Relaxed crystal structures

Ba4P2O (I4/mmm), relaxed in r2SCAN+rVV10:
{"group": "I4/mmm", "cell": {"a": 5.099, "c": 16.866}, "sites": [["Ba", "4c", 0, 0.5, 0], ["Ba", "4e", 0, 0, 0.1768], ["P", "4e", 0, 0, 0.3648], ["O", "2a", 0, 0, 0]]}
